Relaxed structures from a DFT study of MoCl5 adsorbed on fluorinated monoclinic ZrO2(-111), with 18.0 F per nm²

They can include metastable forms and reference structures, such as a clean host or a free molecule. Learned potentials proposed many of the starting structures, and made any amorphous part.

A slab (5 Cl, 48 F, 1 Mo, 48 O and 36 Zr atoms, net moment 1 μB), relaxed in r2SCAN+rVV10 with the first 48 atoms held:
138
Lattice="11.9703 0 0 -4.9808 11.1149 0 0 0 32" pbc="T T F"
F 9.416 1.998 5.005
F 3.769 5.708 5.004
F -1.879 9.416 5
F 6.556 1.361 5.582
F 0.907 5.067 5.582
F 7.224 8.771 5.582
F 2.499 2.95 5.812
F 8.819 6.657 5.812
F 3.168 10.36 5.813
F -0.054 2.424 5.918
F 6.268 6.127 5.92
F 0.618 9.832 5.919
F 1.662 0.015 6.116
F 7.983 3.722 6.116
F 2.332 7.427 6.116
F 10.669 0.321 6.457
F 5.018 4.027 6.457
F -0.633 7.733 6.457
Zr 9.733 2.516 6.792
Zr 4.082 6.221 6.792
Zr -1.568 9.925 6.79
O 4.276 0.652 6.855
O -1.375 4.358 6.854
O 4.945 8.062 6.856
Zr 6.382 0.217 7.083
Zr 0.731 3.923 7.081
Zr 7.05 7.628 7.082
Zr 3.832 2.529 7.253
Zr -1.818 6.235 7.253
Zr 4.502 9.94 7.253
F 8.421 0.907 7.529
F 2.77 4.612 7.528
F -2.88 8.319 7.529
Zr 0.495 0.382 7.725
Zr 6.815 4.087 7.724
Zr 1.165 7.793 7.724
F 1.828 2.098 7.913
F 8.149 5.802 7.914
F 2.499 9.507 7.915
O 5.924 2.207 7.965
O 0.273 5.912 7.965
O 6.593 9.617 7.966
O -0.662 2.122 8.224
O 5.658 5.827 8.225
O 0.008 9.533 8.225
O 8.57 3.279 8.473
O 2.92 6.984 8.473
O -2.73 10.69 8.473
O 3.852 2.972 9.191
O -1.799 6.678 9.217
O 4.527 10.369 9.197
O 6.657 0.237 9.5
O 0.997 3.96 9.52
O 7.341 7.652 9.546
O 0.226 0.283 9.84
O 6.544 3.997 9.836
O 0.893 7.702 9.843
Zr 5.556 2.016 10.118
Zr 6.237 9.426 10.134
Zr -0.117 5.743 10.166
O 4.243 0.464 10.273
Zr -0.288 2.369 10.322
O -1.405 4.163 10.312
Zr 6.045 6.075 10.341
O 4.918 7.878 10.312
Zr 0.387 9.777 10.33
O 9.721 1.731 10.545
Zr 8.601 3.528 10.531
Zr 2.958 7.249 10.541
Zr -2.691 10.955 10.541
O 4.077 5.449 10.569
O -1.571 9.151 10.58
Zr 8.426 0.176 10.736
Zr 2.773 3.887 10.732
Zr -2.848 7.579 10.811
O 1.751 1.922 11.025
O 8.116 5.591 11.045
O 2.457 9.322 11.028
O 7.313 1.949 11.35
O 1.679 5.671 11.374
O -3.964 9.369 11.404
O 4.475 2.917 11.666
O 5.157 10.354 11.678
O -1.2 6.601 11.758
O -0.291 2.624 12.411
O 6.105 6.378 12.388
O 0.447 10.126 12.384
O 2.684 0.159 12.635
O 8.976 3.69 12.648
O 3.295 7.487 12.684
O 8.068 0.014 12.893
O 2.411 3.688 12.866
F 6.499 3.811 12.934
F 0.808 7.593 12.879
F 0.188 0.114 12.991
O -3.26 7.378 12.978
Zr 1.511 1.843 13.136
Zr 7.84 5.514 13.125
Zr 2.173 9.259 13.126
F 5.561 1.313 13.366
F -0.023 4.945 13.41
F 6.204 8.73 13.364
Zr 4.498 3.356 13.613
Zr 5.158 10.784 13.632
Zr 2.038 5.698 13.73
Zr 7.611 1.996 13.767
Zr -1.094 7.099 13.786
Zr -3.7 9.385 13.774
O 4.14 5.252 13.875
O -1.597 9.001 13.856
O 9.722 1.556 14.051
Zr -1.409 3.384 14.056
Zr 4.942 7.111 14.123
Zr -0.745 10.83 14.071
F -2.276 5.426 14.277
F 3.288 1.887 14.443
F 3.946 9.295 14.426
F 6.657 5.867 14.734
F 0.979 9.544 14.737
F 0.339 2.258 14.762
F 8.406 3.469 14.97
F 0.544 6.634 14.95
F 2.956 7.064 15.04
F -2.891 10.865 14.952
F 5.856 2.981 15.055
F 6.448 10.425 15.099
F 2.008 4.494 15.234
F 7.434 0.836 15.267
F 8.004 8.326 15.31
F -1.642 7.214 15.844
F 4.568 0.179 15.873
F 5.348 7.66 15.886
Cl -0.983 4.024 16.489
Cl 8.234 5.636 17.158
Mo -1.694 6.314 17.76
Cl 0.535 6.546 17.779
Cl -2.231 8.321 18.571
Cl -1.767 5.263 19.745

A slab (5 Cl, 48 F, 1 Mo, 48 O and 36 Zr atoms, net moment 1 μB), relaxed in r2SCAN+rVV10 with the first 48 atoms held:
138
Lattice="11.9703 0 0 -4.9808 11.1149 0 0 0 32" pbc="T T F"
F 9.416 1.998 5.005
F 3.769 5.708 5.004
F -1.879 9.416 5
F 6.556 1.361 5.582
F 0.907 5.067 5.582
F 7.224 8.771 5.582
F 2.499 2.95 5.812
F 8.819 6.657 5.812
F 3.168 10.36 5.813
F -0.054 2.424 5.918
F 6.268 6.127 5.92
F 0.618 9.832 5.919
F 1.662 0.015 6.116
F 7.983 3.722 6.116
F 2.332 7.427 6.116
F 10.669 0.321 6.457
F 5.018 4.027 6.457
F -0.633 7.733 6.457
Zr 9.733 2.516 6.792
Zr 4.082 6.221 6.792
Zr -1.568 9.925 6.79
O 4.276 0.652 6.855
O -1.375 4.358 6.854
O 4.945 8.062 6.856
Zr 6.382 0.217 7.083
Zr 0.731 3.923 7.081
Zr 7.05 7.628 7.082
Zr 3.832 2.529 7.253
Zr -1.818 6.235 7.253
Zr 4.502 9.94 7.253
F 8.421 0.907 7.529
F 2.77 4.612 7.528
F -2.88 8.319 7.529
Zr 0.495 0.382 7.725
Zr 6.815 4.087 7.724
Zr 1.165 7.793 7.724
F 1.828 2.098 7.913
F 8.149 5.802 7.914
F 2.499 9.507 7.915
O 5.924 2.207 7.965
O 0.273 5.912 7.965
O 6.593 9.617 7.966
O -0.662 2.122 8.224
O 5.658 5.827 8.225
O 0.008 9.533 8.225
O 8.57 3.279 8.473
O 2.92 6.984 8.473
O -2.73 10.69 8.473
O 3.852 2.958 9.2
O -1.795 6.671 9.191
O 4.522 10.379 9.215
O 6.668 0.25 9.546
O 1.009 3.946 9.514
O 7.321 7.658 9.518
O 0.221 0.29 9.844
O 6.548 3.99 9.839
O 0.894 7.7 9.839
Zr -0.085 5.72 10.122
Zr 5.548 2.03 10.151
Zr 6.213 9.441 10.161
O 4.243 0.469 10.313
Zr -0.281 2.369 10.334
O -1.409 4.17 10.284
Zr 6.03 6.07 10.319
O 4.92 7.869 10.31
Zr 0.395 9.787 10.345
Zr 8.613 3.546 10.532
O 4.065 5.444 10.53
Zr 2.952 7.24 10.532
Zr -2.692 10.951 10.542
O 9.722 1.738 10.577
O -1.568 9.151 10.573
Zr -2.87 7.585 10.728
Zr 8.45 0.16 10.789
Zr 2.796 3.878 10.76
O 1.786 1.906 11.027
O 8.078 5.614 11.033
O 2.458 9.307 11.036
O 7.324 1.966 11.409
O 1.669 5.657 11.373
O -3.969 9.368 11.369
O 4.508 2.966 11.698
O -1.175 6.617 11.667
O 5.127 10.298 11.751
O -0.241 2.705 12.382
O 6.02 6.28 12.404
O 0.475 10.137 12.396
O 3.329 7.444 12.63
O 2.612 0.061 12.686
O 8.943 3.804 12.657
F 0.142 0.16 12.883
O 2.394 3.701 12.905
O -3.246 7.382 12.852
F 0.834 7.538 12.931
O 3.086 11.085 12.964
Zr 1.482 1.836 13.117
Zr 7.801 5.544 13.136
Zr 2.183 9.228 13.13
F 6.489 3.78 13.248
F -0.113 5.007 13.362
F 6.288 8.628 13.391
F 5.517 1.398 13.463
Zr -1.169 7.056 13.614
Zr 7.697 1.97 13.663
Zr 4.42 3.371 13.728
Zr 1.938 5.707 13.748
Zr -3.591 9.39 13.71
O -1.482 8.961 13.831
Zr 5.246 10.767 13.769
O 9.763 1.553 13.855
O 4.028 5.298 13.998
Zr -1.41 3.416 14.117
Zr 4.888 7.098 14.065
Zr -0.702 10.832 14.146
F 4.025 9.162 14.305
F 3.204 1.835 14.438
F -2.382 5.568 14.426
F 0.303 2.14 14.743
F 6.657 6.043 14.773
F 1.037 9.606 14.755
F 2.728 7.195 14.933
F 6.873 10.281 14.948
F 8.494 3.377 14.992
F 0.196 6.681 15.048
F -2.688 10.714 15.052
F -3.575 8.151 15.199
F 7.229 1.077 15.256
F 1.788 4.548 15.255
F 5.33 3.203 15.405
F 4.641 0.212 15.927
F -1.016 3.948 15.882
F 5.139 7.712 15.983
Cl 4.668 11.042 16.425
Cl 2.647 8.754 17.335
Cl 7.038 9.172 17.676
Mo 4.822 8.95 17.86
Cl 4.899 6.998 18.988
Cl 4.563 10.207 19.681

A slab (5 Cl, 48 F, 1 Mo, 48 O and 36 Zr atoms, net moment 1 μB), relaxed in r2SCAN+rVV10 with the first 48 atoms held:
138
Lattice="11.9703 0 0 -4.9808 11.1149 0 0 0 32" pbc="T T F"
F 9.416 1.998 5.005
F 3.769 5.708 5.004
F -1.879 9.416 5
F 6.556 1.361 5.582
F 0.907 5.067 5.582
F 7.224 8.771 5.582
F 2.499 2.95 5.812
F 8.819 6.657 5.812
F 3.168 10.36 5.813
F -0.054 2.424 5.918
F 6.268 6.127 5.92
F 0.618 9.832 5.919
F 1.662 0.015 6.116
F 7.983 3.722 6.116
F 2.332 7.427 6.116
F 10.669 0.321 6.457
F 5.018 4.027 6.457
F -0.633 7.733 6.457
Zr 9.733 2.516 6.792
Zr 4.082 6.221 6.792
Zr -1.568 9.925 6.79
O 4.276 0.652 6.855
O -1.375 4.358 6.854
O 4.945 8.062 6.856
Zr 6.382 0.217 7.083
Zr 0.731 3.923 7.081
Zr 7.05 7.628 7.082
Zr 3.832 2.529 7.253
Zr -1.818 6.235 7.253
Zr 4.502 9.94 7.253
F 8.421 0.907 7.529
F 2.77 4.612 7.528
F -2.88 8.319 7.529
Zr 0.495 0.382 7.725
Zr 6.815 4.087 7.724
Zr 1.165 7.793 7.724
F 1.828 2.098 7.913
F 8.149 5.802 7.914
F 2.499 9.507 7.915
O 5.924 2.207 7.965
O 0.273 5.912 7.965
O 6.593 9.617 7.966
O -0.662 2.122 8.224
O 5.658 5.827 8.225
O 0.008 9.533 8.225
O 8.57 3.279 8.473
O 2.92 6.984 8.473
O -2.73 10.69 8.473
O 3.85 2.96 9.201
O -1.799 6.674 9.198
O 4.52 10.374 9.201
O 6.658 0.242 9.518
O 1.008 3.945 9.512
O 7.323 7.653 9.512
O 0.223 0.289 9.839
O 6.543 3.991 9.839
O 0.892 7.698 9.839
Zr 5.559 2.02 10.128
Zr -0.094 5.726 10.126
Zr 6.227 9.429 10.127
O 4.252 0.462 10.315
Zr -0.286 2.363 10.33
O -1.399 4.166 10.291
Zr 6.035 6.067 10.338
O 4.921 7.87 10.315
Zr 0.385 9.771 10.34
Zr 8.607 3.543 10.54
Zr 2.955 7.244 10.545
Zr -2.695 10.95 10.546
O 9.721 1.736 10.562
O 4.069 5.44 10.562
O -1.581 9.147 10.565
Zr 8.42 0.176 10.756
Zr 2.768 3.883 10.751
Zr -2.883 7.589 10.75
O 1.771 1.908 11.042
O 8.093 5.616 11.03
O 2.447 9.314 11.037
O 7.326 1.959 11.376
O 1.668 5.66 11.367
O -3.982 9.37 11.368
O 4.483 2.941 11.685
O -1.179 6.637 11.684
O 5.144 10.341 11.689
O -0.263 2.636 12.402
O 6.062 6.312 12.408
O 0.409 10.018 12.408
O 9.032 3.827 12.636
O 2.668 0.091 12.658
O 3.335 7.485 12.659
O 2.401 3.69 12.902
O -3.254 7.398 12.904
O 3.059 11.088 12.905
F 0.175 0.106 12.965
F 6.521 3.792 12.976
F 0.846 7.501 12.962
Zr 7.834 5.527 13.146
Zr 1.512 1.817 13.15
Zr 2.175 9.216 13.151
F 5.544 1.266 13.346
F 6.219 8.677 13.349
F -0.102 4.979 13.354
Zr 4.502 3.362 13.628
Zr -1.158 7.067 13.63
Zr 5.163 10.764 13.63
Zr 7.582 1.944 13.812
Zr 1.944 5.674 13.801
Zr -3.714 9.379 13.813
O 9.693 1.541 13.942
O 4.052 5.236 14.023
O -1.608 8.946 14.023
Zr -1.422 3.37 14.06
Zr 4.907 7.081 14.106
Zr -0.749 10.786 14.104
F 3.298 1.881 14.431
F -2.35 5.582 14.439
F 3.968 9.277 14.431
F 0.304 2.171 14.74
F 6.665 5.873 14.759
F 1.003 9.572 14.76
F 8.431 3.444 14.941
F 2.747 7.159 14.973
F -2.906 10.874 14.97
F 5.858 2.916 15.059
F 0.199 6.642 15.055
F 6.524 10.333 15.053
F 7.418 0.775 15.287
F 1.776 4.511 15.286
F 8.092 8.215 15.296
F 4.569 0.205 15.88
F -0.984 4.003 15.872
F 5.24 7.606 15.884
Cl 9.886 1.643 17.253
Cl 0.905 2.559 17.771
Cl 8.877 4.689 17.802
Mo -1.125 3.563 18.162
Cl -0.011 5.556 18.179
Cl -1.368 3.167 20.305

A slab (5 Cl, 48 F, 1 Mo, 48 O and 36 Zr atoms, net moment 1 μB), relaxed in r2SCAN+rVV10 with the first 48 atoms held:
138
Lattice="11.9703 0 0 -4.9808 11.1149 0 0 0 32" pbc="T T F"
F 9.416 1.998 5.005
F 3.769 5.708 5.004
F -1.879 9.416 5
F 6.556 1.361 5.582
F 0.907 5.067 5.582
F 7.224 8.771 5.582
F 2.499 2.95 5.812
F 8.819 6.657 5.812
F 3.168 10.36 5.813
F -0.054 2.424 5.918
F 6.268 6.127 5.92
F 0.618 9.832 5.919
F 1.662 0.015 6.116
F 7.983 3.722 6.116
F 2.332 7.427 6.116
F 10.669 0.321 6.457
F 5.018 4.027 6.457
F -0.633 7.733 6.457
Zr 9.733 2.516 6.792
Zr 4.082 6.221 6.792
Zr -1.568 9.925 6.79
O 4.276 0.652 6.855
O -1.375 4.358 6.854
O 4.945 8.062 6.856
Zr 6.382 0.217 7.083
Zr 0.731 3.923 7.081
Zr 7.05 7.628 7.082
Zr 3.832 2.529 7.253
Zr -1.818 6.235 7.253
Zr 4.502 9.94 7.253
F 8.421 0.907 7.529
F 2.77 4.612 7.528
F -2.88 8.319 7.529
Zr 0.495 0.382 7.725
Zr 6.815 4.087 7.724
Zr 1.165 7.793 7.724
F 1.828 2.098 7.913
F 8.149 5.802 7.914
F 2.499 9.507 7.915
O 5.924 2.207 7.965
O 0.273 5.912 7.965
O 6.593 9.617 7.966
O -0.662 2.122 8.224
O 5.658 5.827 8.225
O 0.008 9.533 8.225
O 8.57 3.279 8.473
O 2.92 6.984 8.473
O -2.73 10.69 8.473
O 3.852 2.959 9.201
O -1.795 6.671 9.191
O 4.522 10.379 9.215
O 6.668 0.25 9.546
O 1.009 3.946 9.515
O 7.321 7.657 9.518
O 0.221 0.29 9.844
O 6.548 3.991 9.839
O 0.894 7.7 9.839
Zr -0.086 5.721 10.122
Zr 5.547 2.031 10.152
Zr 6.213 9.441 10.16
O 4.243 0.469 10.313
Zr -0.281 2.369 10.334
O -1.409 4.17 10.284
Zr 6.03 6.07 10.319
O 4.92 7.869 10.31
Zr 0.394 9.787 10.346
Zr 8.613 3.546 10.533
O 4.065 5.444 10.529
Zr 2.952 7.24 10.533
Zr -2.692 10.951 10.543
O 9.721 1.738 10.578
O -1.568 9.151 10.574
Zr -2.869 7.585 10.729
Zr 8.449 0.159 10.788
Zr 2.796 3.878 10.76
O 1.786 1.906 11.027
O 8.078 5.615 11.033
O 2.457 9.308 11.036
O 7.324 1.966 11.41
O 1.669 5.657 11.374
O -3.969 9.368 11.369
O 4.509 2.968 11.698
O -1.175 6.617 11.667
O 5.127 10.297 11.751
O -0.241 2.706 12.382
O 6.02 6.279 12.405
O 0.476 10.139 12.396
O 3.33 7.445 12.63
O 2.611 0.061 12.687
O 8.941 3.804 12.658
F 0.142 0.16 12.881
O 2.394 3.701 12.905
O -3.246 7.382 12.853
F 0.834 7.539 12.931
O 3.086 11.085 12.963
Zr 1.482 1.836 13.117
Zr 7.8 5.545 13.136
Zr 2.183 9.228 13.131
F 6.489 3.781 13.255
F -0.114 5.008 13.362
F 6.288 8.628 13.393
F 5.517 1.4 13.465
Zr -1.17 7.056 13.615
Zr 7.699 1.97 13.662
Zr 4.419 3.371 13.73
Zr 1.937 5.707 13.748
Zr -3.591 9.39 13.711
O -1.481 8.962 13.83
Zr 5.247 10.767 13.767
O 9.765 1.553 13.853
O 4.027 5.299 13.999
Zr -1.41 3.416 14.118
Zr 4.887 7.099 14.068
Zr -0.702 10.833 14.146
F 4.025 9.164 14.306
F 3.203 1.834 14.438
F -2.383 5.568 14.427
F 0.302 2.139 14.743
F 6.658 6.046 14.774
F 1.036 9.605 14.755
F 2.726 7.197 14.932
F 6.874 10.283 14.948
F 8.499 3.373 14.994
F 0.196 6.682 15.048
F -2.688 10.714 15.052
F -3.572 8.153 15.2
F 7.229 1.078 15.256
F 1.786 4.549 15.254
F 5.321 3.206 15.411
F 4.642 0.213 15.927
F -1.013 3.95 15.882
F 5.134 7.713 15.986
Cl 4.668 11.045 16.427
Cl 2.64 8.758 17.335
Cl 7.031 9.171 17.678
Mo 4.814 8.956 17.863
Cl 4.889 7.007 18.997
Cl 4.557 10.219 19.679

A slab (5 Cl, 48 F, 1 Mo, 48 O and 36 Zr atoms, net moment 1 μB), relaxed in r2SCAN+rVV10 with the first 48 atoms held:
138
Lattice="11.9703 0 0 -4.9808 11.1149 0 0 0 32" pbc="T T F"
F 9.416 1.998 5.005
F 3.769 5.708 5.004
F -1.879 9.416 5
F 6.556 1.361 5.582
F 0.907 5.067 5.582
F 7.224 8.771 5.582
F 2.499 2.95 5.812
F 8.819 6.657 5.812
F 3.168 10.36 5.813
F -0.054 2.424 5.918
F 6.268 6.127 5.92
F 0.618 9.832 5.919
F 1.662 0.015 6.116
F 7.983 3.722 6.116
F 2.332 7.427 6.116
F 10.669 0.321 6.457
F 5.018 4.027 6.457
F -0.633 7.733 6.457
Zr 9.733 2.516 6.792
Zr 4.082 6.221 6.792
Zr -1.568 9.925 6.79
O 4.276 0.652 6.855
O -1.375 4.358 6.854
O 4.945 8.062 6.856
Zr 6.382 0.217 7.083
Zr 0.731 3.923 7.081
Zr 7.05 7.628 7.082
Zr 3.832 2.529 7.253
Zr -1.818 6.235 7.253
Zr 4.502 9.94 7.253
F 8.421 0.907 7.529
F 2.77 4.612 7.528
F -2.88 8.319 7.529
Zr 0.495 0.382 7.725
Zr 6.815 4.087 7.724
Zr 1.165 7.793 7.724
F 1.828 2.098 7.913
F 8.149 5.802 7.914
F 2.499 9.507 7.915
O 5.924 2.207 7.965
O 0.273 5.912 7.965
O 6.593 9.617 7.966
O -0.662 2.122 8.224
O 5.658 5.827 8.225
O 0.008 9.533 8.225
O 8.57 3.279 8.473
O 2.92 6.984 8.473
O -2.73 10.69 8.473
O 3.855 2.959 9.195
O -1.797 6.673 9.191
O 4.522 10.38 9.218
O 6.669 0.245 9.541
O 1.006 3.943 9.503
O 7.318 7.664 9.52
O 0.222 0.29 9.844
O 6.545 3.988 9.839
O 0.894 7.701 9.837
Zr 5.564 2.019 10.133
Zr -0.091 5.721 10.118
Zr 6.207 9.444 10.163
O 4.248 0.468 10.313
Zr -0.284 2.366 10.332
O -1.406 4.169 10.28
Zr 6.032 6.072 10.325
O 4.917 7.87 10.313
Zr 0.393 9.78 10.341
Zr 8.609 3.547 10.541
O 4.069 5.439 10.544
Zr 2.952 7.238 10.533
Zr -2.692 10.954 10.541
O 9.726 1.74 10.578
O -1.574 9.152 10.567
Zr 2.777 3.881 10.737
Zr -2.875 7.588 10.73
Zr 8.448 0.17 10.802
O 1.783 1.91 11.029
O 8.075 5.621 11.027
O 2.462 9.303 11.038
O 7.331 1.961 11.401
O 1.666 5.656 11.358
O -3.971 9.374 11.377
O 4.484 2.948 11.674
O -1.17 6.623 11.666
O 5.127 10.313 11.762
O -0.238 2.695 12.388
O 6.032 6.32 12.407
O 0.452 10.082 12.393
O 8.991 3.844 12.644
O 3.33 7.426 12.646
O 2.625 0.073 12.683
F 0.144 0.167 12.896
O 2.407 3.709 12.89
O -3.239 7.386 12.853
F 0.851 7.516 12.941
F 6.5 3.816 13
O 3.064 11.09 12.957
Zr 1.497 1.841 13.128
Zr 7.818 5.547 13.141
Zr 2.184 9.229 13.126
F 5.516 1.325 13.354
F -0.099 5.005 13.362
F 6.275 8.642 13.394
Zr 4.476 3.366 13.634
Zr -1.154 7.053 13.613
Zr 7.598 1.976 13.749
Zr -3.614 9.393 13.716
Zr 1.955 5.689 13.758
Zr 5.225 10.789 13.775
O 9.701 1.568 13.896
O -1.508 8.951 13.872
O 4.067 5.258 14.023
Zr -1.422 3.409 14.082
Zr 4.899 7.093 14.067
Zr -0.711 10.811 14.131
F 4.016 9.172 14.316
F 3.264 1.877 14.431
F -2.371 5.585 14.439
F 0.307 2.135 14.74
F 1.023 9.575 14.75
F 6.649 5.988 14.773
F 8.403 3.437 14.958
F 2.774 7.143 14.963
F 6.851 10.292 14.953
F -2.71 10.753 15.034
F 5.75 3.027 15.11
F 0.209 6.673 15.052
F -3.64 8.158 15.2
F 7.264 0.903 15.258
F 1.784 4.529 15.258
F 4.65 0.233 15.9
F -1.076 3.904 15.871
F 5.183 7.732 15.972
Cl 4.703 11.05 16.477
Cl 2.676 8.747 17.33
Cl 7.07 9.172 17.703
Mo 4.85 8.953 17.866
Cl 4.927 6.98 18.966
Cl 4.577 10.176 19.708

A slab (48 F, 48 O and 36 Zr atoms), relaxed in r2SCAN+rVV10 with the first 48 atoms held:
132
Lattice="11.9703 0 0 -4.9808 11.1149 0 0 0 28" pbc="T T F"
F 9.416 1.998 5.005
F 3.769 5.708 5.004
F -1.879 9.416 5
F 6.556 1.361 5.582
F 0.907 5.067 5.582
F 7.224 8.771 5.582
F 2.499 2.95 5.812
F 8.819 6.657 5.812
F 3.168 10.36 5.813
F -0.054 2.424 5.918
F 6.268 6.127 5.92
F 0.618 9.832 5.919
F 1.662 0.015 6.116
F 7.983 3.722 6.116
F 2.332 7.427 6.116
F 10.669 0.321 6.457
F 5.018 4.027 6.457
F -0.633 7.733 6.457
Zr 9.733 2.516 6.792
Zr 4.082 6.221 6.792
Zr -1.568 9.925 6.79
O 4.276 0.652 6.855
O -1.375 4.358 6.854
O 4.945 8.062 6.856
Zr 6.382 0.217 7.083
Zr 0.731 3.923 7.081
Zr 7.05 7.628 7.082
Zr 3.832 2.529 7.253
Zr -1.818 6.235 7.253
Zr 4.502 9.94 7.253
F 8.421 0.907 7.529
F 2.77 4.612 7.528
F -2.88 8.319 7.529
Zr 0.495 0.382 7.725
Zr 6.815 4.087 7.724
Zr 1.165 7.793 7.724
F 1.828 2.098 7.913
F 8.149 5.802 7.914
F 2.499 9.507 7.915
O 5.924 2.207 7.965
O 0.273 5.912 7.965
O 6.593 9.617 7.966
O -0.662 2.122 8.224
O 5.658 5.827 8.225
O 0.008 9.533 8.225
O 8.57 3.279 8.473
O 2.92 6.984 8.473
O -2.73 10.69 8.473
O 3.846 2.97 9.195
O -1.804 6.682 9.221
O 4.53 10.366 9.197
O 6.659 0.235 9.498
O 0.996 3.96 9.523
O 7.347 7.654 9.562
O 0.231 0.282 9.838
O 6.544 4 9.832
O 0.894 7.703 9.847
Zr 5.555 2.017 10.119
Zr 6.245 9.421 10.135
Zr -0.131 5.758 10.195
O 4.247 0.467 10.269
Zr -0.282 2.369 10.288
O -1.409 4.158 10.319
Zr 6.051 6.078 10.347
O 4.924 7.874 10.324
Zr 0.391 9.775 10.325
O 9.722 1.731 10.541
Zr 8.591 3.526 10.514
Zr 2.96 7.24 10.546
Zr -2.688 10.96 10.546
O 4.08 5.445 10.571
O -1.571 9.163 10.573
Zr 8.425 0.175 10.736
Zr 2.767 3.889 10.744
Zr -2.817 7.574 10.843
O 1.733 1.932 11.049
O 2.461 9.314 11.032
O 8.113 5.589 11.057
O 7.315 1.949 11.34
O 1.679 5.672 11.386
O -3.955 9.374 11.43
O 4.485 2.929 11.674
O 5.154 10.348 11.671
O -1.202 6.597 11.768
O -0.301 2.619 12.383
O 6.104 6.36 12.412
O 0.446 10.101 12.377
O 2.725 0.235 12.614
O 8.96 3.682 12.634
O 3.302 7.48 12.691
O 8.053 0.006 12.899
O 2.41 3.679 12.882
F 0.179 0.137 12.994
F 6.523 3.799 12.963
O -3.266 7.361 13.024
F 0.819 7.549 13.004
Zr 7.843 5.534 13.143
Zr 2.165 9.239 13.128
Zr 1.519 1.838 13.173
F 5.575 1.301 13.36
F -0.003 4.933 13.435
F 6.182 8.727 13.362
Zr 4.516 3.354 13.618
Zr 5.137 10.752 13.623
Zr 7.614 1.971 13.812
Zr 2.027 5.689 13.786
O -1.64 9.052 13.806
Zr -3.722 9.384 13.79
Zr -1.423 3.364 13.878
O 4.143 5.239 13.914
Zr -1.104 7.122 13.946
O 9.736 1.535 14.001
Zr 4.94 7.098 14.141
Zr -0.748 10.836 14.05
F -2.227 5.337 14.337
F 3.923 9.285 14.439
F 3.301 1.912 14.47
F 0.96 9.546 14.733
F 0.275 2.429 14.795
F 6.693 5.867 14.772
F -2.97 10.966 14.887
F 8.532 3.38 15.038
F 5.909 2.942 15.054
F 0.531 6.534 15.084
F 2.944 7.065 15.054
F 6.411 10.453 15.105
F 7.463 0.792 15.294
F 2.025 4.457 15.268
F 7.921 8.375 15.328
F -1.758 7.294 15.721
F 4.522 0.157 15.866
F 5.33 7.66 15.897

The free adsorbate (5 Cl and 1 Mo atoms, net moment 1 μB), relaxed in r2SCAN+rVV10:
6
pbc="F F F"
Mo -0.006 -0.019 0.037
Cl 1.904 0.855 -0.73
Cl -0.572 2.06 0.861
Cl 0.574 -2.027 -0.935
Cl -0.097 -0.931 2.058
Cl -1.802 0.062 -1.292
